Relaxed structures from a DFT study of a regular Ga atom (as a self-trapping site) near the interface of amorphous SiO2 on amorphous InGaZnO4 (model 2)

They can include metastable forms and reference structures, such as a clean host or a free molecule. Learned potentials proposed many of the starting structures, and made any amorphous part.

A periodic cell (Ga20In20O150Si35Zn20, charge -1, net moment 1 μB), relaxed in r2SCAN:
245
Lattice="11 0 0 0 11 0 0 0 26.7144" pbc="T T T"
O 6.982 1.446 0.135
In 8.408 5.801 0.114
O 3.508 9.044 0.145
In 10.989 9.021 0.065
Zn 9.02 1.141 0.231
O 7.244 3.956 0.526
Zn 10.713 3.503 0.625
O 6.705 6.924 0.739
O 6.798 9.502 0.907
O 9.743 10.527 0.987
Zn 5.918 0.207 1.059
Ga 2.537 10.514 1.109
Zn 2.651 7.554 1.248
O 9.714 7.774 1.265
Zn 2.337 2.542 1.747
O 3.952 6.236 1.684
O 4.22 0.036 1.799
O 9.514 2.388 1.768
O 1.428 9.168 1.808
O 1.006 4.056 2.017
O 9.067 5.312 2.102
O 1.611 0.839 2.151
In 8.488 9.212 2.27
Zn 10.687 6.55 2.374
Zn 10.548 0.724 2.453
In 7.882 3.426 2.584
In 5.71 6.662 2.595
O 3.558 3.332 2.929
O 1.479 6.828 2.933
In 2.837 5.237 3.194
O 6.585 1.966 3.321
O 7.464 7.632 3.456
Ga 4.547 10.249 3.472
O 8.928 10.81 3.534
O 6.733 5.056 3.639
Ga 1.613 8.581 3.643
O 3.518 8.743 3.7
In 0.058 3.62 3.822
O 6.351 10.178 3.751
Ga 8.475 5.968 3.851
Zn 4.808 2.386 4.01
O 0.146 1.635 4.241
Zn 1.9 0.822 4.273
Ga 7.345 0.658 4.428
O 9.121 4.061 4.403
O 4.426 6.253 4.42
O 10.056 6.732 4.421
O 3.843 0.623 4.485
O 0.899 10.01 4.616
O 1.553 4.64 5.076
Zn 6.872 8.671 5.117
Zn 10.071 0.091 5.152
Ga 5.718 5.135 5.332
Ga 3.705 7.709 5.459
O 1.782 7.778 5.541
O 8.616 1.343 5.642
O 4.561 3.628 5.587
O 5.015 9.011 5.961
Ga 2.763 3.607 6.135
In 0.239 6.329 6.122
O 6.64 6.73 6.126
O 8.296 9.567 6.098
O 6.162 0.961 6.222
O 2.349 1.789 6.282
In 9.019 3.244 6.415
O 7.024 4.222 6.417
In 4.283 0.078 6.51
Ga 1.074 9.476 6.465
O 10.968 10.968 6.934
O 3.966 6.67 7.038
O 9.536 5.305 7.135
Zn 7.842 0.385 7.284
Zn 6.133 2.681 7.268
Ga 7.718 5.791 7.333
O 2.675 9.881 7.262
Ga 0.878 1.478 7.418
O 10.877 3.015 7.415
O 10.858 8.312 7.445
Zn 5.556 7.75 7.492
Ga 9.039 8.834 7.575
O 2.804 4.102 7.897
O 8.032 2.266 8.131
O 1.062 6.093 8.193
Ga 2.963 5.939 8.367
O 8.189 7.404 8.368
O 4.408 0.618 8.585
Zn 10.977 4.509 8.658
O 8.366 10.128 8.782
Zn 3.333 2.493 8.866
O 5.399 3.055 9.012
O 1.652 1.429 9.094
O 7.178 5.243 9.083
O 5.407 8.736 9.061
Ga 0.657 7.809 9.228
In 3.526 9.712 9.171
O 2.57 7.742 9.56
Ga 8.592 2.703 9.808
O 4.148 5.737 9.824
Ga 8.706 6.174 9.822
Ga 5.641 4.637 9.928
O 0.508 9.572 10.03
Zn 9.844 10.572 9.996
O 9.947 1.507 10.183
O 9.485 4.385 10.156
O 10.325 7.066 10.248
In 7.042 8.953 10.284
In 5.26 1.325 10.432
Ga 0.681 1.998 10.523
O 3.674 2.632 10.851
O 1.036 3.811 10.857
O 7.352 2.164 11.107
Ga 3.687 7.089 11.126
O 3.498 10.603 11.062
O 7.88 7.127 11.19
O 6.106 10.616 11.334
O 8.751 9.746 11.518
Ga 2.74 3.921 11.658
In 1.571 10.12 11.74
O 5.889 4.739 11.768
Zn 10.576 4.686 11.91
O 5.293 7.854 11.875
O 0.9 1.101 12.104
O 2.967 5.696 12.242
In 9.663 7.952 12.246
O 2.705 8.279 12.289
In 7.679 0.419 12.408
Zn 6.912 3.388 12.676
In 4.418 9.653 12.745
In 6.684 6.419 12.772
O 10.771 6.302 12.872
Zn 1.462 7.053 13.164
O 0.304 9.069 13.317
O 2.616 3.419 13.437
O 6.209 1.816 13.495
O 8.072 4.736 13.548
O 10.342 3.465 13.62
O 8.164 7.59 13.844
O 2.44 10.513 13.807
O 8.988 0.73 13.874
In 0.967 2.11 13.885
O 5.58 10.459 14.232
In 3.479 5.094 14.252
O 5.293 6.229 14.432
Si 1.144 9.865 14.491
Si 9.176 4.098 14.581
Si 5.624 0.981 14.763
O 0.175 0.074 15.024
O 2.177 6.508 15.088
O 4.175 1.556 15.235
Si 9.535 10.989 15.164
Si 8.173 8.114 15.369
O 8.976 9.501 15.366
O 8.303 3.036 15.452
O 4.036 8.241 15.645
O 1.647 2.481 15.739
Si 5.31 7.245 15.727
O 9.859 5.016 15.761
O 6.612 8.156 15.831
O 1.448 8.927 15.768
O 6.604 1.147 16.065
Si 3.176 2.428 16.131
Si 2.526 7.77 16.058
O 3.887 4.001 16.162
O 9.197 0.794 16.519
Si 7.988 1.86 16.505
O 8.875 7.239 16.518
O 5.11 6.232 16.981
Si 9.403 5.835 17.083
Si 4.656 4.753 17.434
O 2.543 7.507 17.641
O 3.184 1.964 17.67
O 5.917 3.894 17.879
O 8.24 5.072 17.916
O 7.973 2.425 18.021
O 10.564 6.162 18.167
O 0.761 0.785 18.4
Si 7.403 3.838 18.528
O 3.634 4.838 18.658
Si 2.03 1.778 18.777
Si 2.573 7.918 19.203
O 9.88 9.774 19.25
O 1.402 3.189 19.257
O 2.993 9.455 19.459
Si 10.864 0.056 19.553
Si 10.856 6.545 19.72
O 1.126 7.536 19.791
O 2.901 1.086 19.96
O 3.643 7.045 20.026
O 7.375 3.879 20.139
Si 3.798 5.452 20.156
O 9.929 1.14 20.337
O 9.684 7.426 20.435
O 0.13 5.146 20.513
Si 2.565 10.612 20.524
Si 9.294 8.993 20.597
O 0.967 10.518 20.626
Si 1.262 3.986 20.661
O 5.26 5.245 20.733
O 2.658 4.733 21.038
O 7.701 9.058 20.953
Si 6.492 4.447 21.379
Si 9.394 0.598 21.78
O 0.99 2.854 21.78
O 9.826 9.987 21.824
O 7.771 0.548 21.869
O 3.203 10.495 21.973
O 5.859 3.236 22.238
Si 7.244 10.023 22.212
O 7.333 5.466 22.273
O 5.653 9.879 22.309
O 10.033 1.524 22.931
Si 4.405 10.61 23.024
Si 0.461 2.263 23.183
O 4.888 1.1 23.396
O 9.62 5.005 23.404
O 8.791 7.419 23.357
Si 8.257 5.889 23.533
Si 5.31 2.635 23.617
O 7.854 9.757 23.696
O 1.378 1.211 24.022
O 3.952 3.366 24.175
O 0.47 3.486 24.218
O 0.942 6.008 24.278
Si 8.866 8.678 24.381
O 3.879 9.907 24.364
Si 10.776 4.9 24.506
O 6.47 2.84 24.74
O 3.22 7.347 24.798
O 10.313 9.161 24.828
O 7.565 5.652 24.94
Si 2.058 6.376 25.393
Si 3.994 8.66 25.378
O 5.579 8.338 25.451
Si 1.207 1.263 25.655
Si 3.462 3.52 25.713
O 8.148 8.214 25.783
O 2.756 4.959 25.905
O 10.233 4.906 26.05
O 10.784 1.828 26.181
O 2.381 2.36 26.237
O 1.538 10.804 26.256
Si 6.377 2.913 26.367
O 1.302 7.15 26.589
Si 6.732 8.274 26.554
O 4.767 3.177 26.653

A periodic cell (Ga20In20O150Si35Zn20, charge -1, net moment 1 μB), relaxed in HSE06:
245
Lattice="11 0 0 0 11 0 0 0 26.7144" pbc="T T T"
O 6.943 1.397 0.107
In 8.348 5.698 0.069
In 10.993 9.032 0.076
O 3.519 9.06 0.117
Zn 9.005 1.132 0.201
O 7.22 3.896 0.516
Zn 10.695 3.499 0.626
O 6.716 6.878 0.727
O 6.818 9.448 0.907
Zn 5.885 0.116 0.975
O 9.745 10.541 0.976
Ga 2.537 10.534 1.103
Zn 2.671 7.572 1.235
O 9.766 7.835 1.322
O 9.473 2.378 1.727
O 3.978 6.269 1.71
O 4.223 0.019 1.798
Zn 2.319 2.582 1.753
O 1.455 9.18 1.801
O 0.965 4.066 2.027
O 1.623 0.861 2.142
O 9.042 5.32 2.059
In 8.514 9.224 2.272
Zn 10.543 0.756 2.433
Zn 10.71 6.538 2.353
In 7.894 3.424 2.594
In 5.737 6.67 2.599
O 3.535 3.365 2.946
O 1.502 6.842 2.932
In 2.869 5.279 3.217
O 6.594 2.009 3.367
O 7.471 7.645 3.45
Ga 4.549 10.273 3.484
O 8.925 10.819 3.53
O 6.748 5.075 3.642
Ga 1.63 8.596 3.638
O 3.525 8.769 3.722
Ga 8.488 5.977 3.814
O 6.347 10.197 3.768
In 0.091 3.647 3.862
Zn 4.8 2.413 4.016
O 0.148 1.656 4.215
Zn 1.899 0.829 4.267
Ga 7.35 0.669 4.422
O 9.136 4.057 4.375
O 4.444 6.28 4.43
O 10.073 6.703 4.399
O 3.847 0.64 4.502
O 0.91 10.019 4.613
Zn 10.081 0.117 5.143
O 1.569 4.669 5.088
Zn 6.877 8.686 5.12
Ga 5.737 5.155 5.332
Ga 3.711 7.731 5.468
O 1.785 7.8 5.542
O 8.611 1.348 5.641
O 4.568 3.667 5.588
O 5.02 9.026 5.976
Ga 2.779 3.637 6.146
In 0.25 6.359 6.11
O 6.635 6.733 6.143
O 8.3 9.572 6.109
O 6.158 0.972 6.252
O 2.347 1.829 6.282
In 9.008 3.249 6.392
O 7.04 4.232 6.417
In 4.295 0.086 6.524
Ga 1.089 9.5 6.466
O 10.992 10.994 6.918
O 9.54 5.32 7.103
O 3.947 6.705 7.052
Zn 7.846 0.39 7.283
Zn 6.149 2.696 7.283
Ga 7.728 5.8 7.333
O 2.687 9.9 7.274
Ga 0.88 1.512 7.413
O 10.857 3.029 7.385
Zn 5.547 7.758 7.503
O 10.869 8.342 7.45
Ga 9.048 8.841 7.579
O 2.818 4.13 7.904
O 8.045 2.279 8.135
O 1.051 6.112 8.189
Ga 2.953 5.962 8.379
O 8.207 7.406 8.358
O 4.401 0.63 8.602
Zn 10.915 4.548 8.596
O 8.373 10.127 8.788
Zn 3.324 2.519 8.888
O 5.407 3.074 9.025
O 1.633 1.479 9.095
O 7.169 5.273 9.081
O 5.416 8.752 9.073
Ga 0.648 7.826 9.235
In 3.538 9.714 9.178
O 2.559 7.753 9.571
Ga 8.598 2.711 9.812
O 4.144 5.758 9.833
Ga 8.69 6.2 9.829
Ga 5.638 4.662 9.931
Zn 9.836 10.583 10.015
O 9.481 4.403 10.143
O 0.497 9.581 10.054
O 9.945 1.518 10.203
O 10.305 7.094 10.25
In 7.045 8.988 10.283
In 5.275 1.35 10.417
Ga 0.677 2.001 10.546
O 3.698 2.646 10.868
O 1.039 3.79 10.932
O 7.359 2.171 11.113
Ga 3.667 7.086 11.147
O 3.476 10.575 11.067
O 7.856 7.156 11.191
O 6.1 10.643 11.317
O 8.729 9.756 11.529
Ga 2.745 3.905 11.696
O 5.914 4.76 11.764
In 1.56 10.111 11.755
Zn 10.568 4.689 11.919
O 5.263 7.857 11.901
O 0.906 1.096 12.122
In 9.64 7.962 12.249
O 2.974 5.682 12.263
O 2.682 8.27 12.3
In 7.658 0.427 12.412
Zn 6.908 3.396 12.685
In 4.394 9.65 12.741
In 6.666 6.438 12.773
O 10.747 6.318 12.857
Zn 1.437 7.055 13.185
O 0.289 9.064 13.323
O 6.208 1.817 13.502
O 2.633 3.419 13.475
O 10.336 3.449 13.633
O 8.067 4.719 13.585
O 8.143 7.586 13.846
O 2.421 10.499 13.812
O 8.938 0.668 13.904
In 0.971 2.119 13.889
O 5.55 10.465 14.211
In 3.471 5.104 14.272
O 5.284 6.226 14.442
Si 1.126 9.86 14.496
Si 9.173 4.072 14.6
Si 5.615 0.976 14.759
O 0.153 0.059 15.029
O 2.17 6.51 15.092
O 4.176 1.561 15.239
Si 9.518 10.948 15.184
Si 8.16 8.086 15.379
O 8.998 9.449 15.4
O 8.319 3 15.473
O 1.647 2.455 15.743
Si 5.302 7.239 15.735
O 4.029 8.233 15.655
O 9.867 4.983 15.775
O 6.6 8.154 15.835
O 1.442 8.922 15.769
O 6.594 1.121 16.059
Si 3.174 2.424 16.134
Si 2.519 7.77 16.061
O 3.873 4 16.171
O 9.174 0.746 16.538
Si 7.978 1.822 16.511
O 8.829 7.179 16.518
O 5.104 6.224 16.983
Si 9.401 5.801 17.092
Si 4.658 4.745 17.435
O 2.535 7.496 17.639
O 3.188 1.957 17.67
O 5.926 3.89 17.853
O 8.268 5.019 17.938
O 7.946 2.381 18.027
O 10.56 6.165 18.162
O 0.772 0.781 18.406
Si 7.397 3.802 18.525
O 3.655 4.827 18.67
Si 2.042 1.768 18.78
Si 2.575 7.908 19.197
O 9.894 9.77 19.245
O 1.42 3.178 19.265
O 2.993 9.445 19.442
Si 10.876 0.049 19.553
Si 10.861 6.54 19.713
O 1.134 7.522 19.787
O 2.915 1.069 19.955
O 3.647 7.042 20.019
O 7.345 3.846 20.131
Si 3.803 5.453 20.162
O 9.939 1.13 20.332
O 9.698 7.426 20.429
O 0.135 5.139 20.497
Si 2.576 10.596 20.511
Si 9.309 8.991 20.587
O 0.98 10.511 20.622
Si 1.269 3.986 20.658
O 5.258 5.253 20.751
O 7.719 9.055 20.942
O 2.657 4.74 21.036
Si 6.489 4.439 21.372
Si 9.408 0.591 21.773
O 0.994 2.862 21.781
O 9.838 9.982 21.813
O 7.789 0.536 21.872
O 3.222 10.458 21.952
O 5.859 3.239 22.24
O 7.358 5.456 22.235
Si 7.269 10.011 22.207
O 5.68 9.875 22.296
O 10.042 1.522 22.919
Si 4.424 10.594 22.998
Si 0.462 2.267 23.178
O 4.877 1.094 23.358
O 9.627 5 23.395
O 8.799 7.402 23.353
Si 8.261 5.875 23.507
Si 5.299 2.621 23.603
O 7.874 9.734 23.691
O 1.377 1.218 24.017
O 3.945 3.351 24.161
O 0.466 3.486 24.213
O 0.942 6.002 24.282
O 3.919 9.893 24.344
Si 8.877 8.652 24.381
Si 10.775 4.898 24.501
O 6.45 2.805 24.732
O 3.224 7.349 24.78
O 10.315 9.137 24.843
O 7.541 5.621 24.894
Si 2.067 6.38 25.383
Si 4.009 8.651 25.363
O 5.588 8.309 25.46
Si 1.202 1.276 25.648
Si 3.456 3.519 25.694
O 8.159 8.17 25.774
O 2.779 4.968 25.886
O 10.213 4.902 26.036
O 10.779 1.832 26.166
O 2.365 2.381 26.225
O 1.544 10.824 26.252
Si 6.348 2.863 26.355
Si 6.75 8.226 26.548
O 4.749 3.155 26.637
O 1.323 7.152 26.582
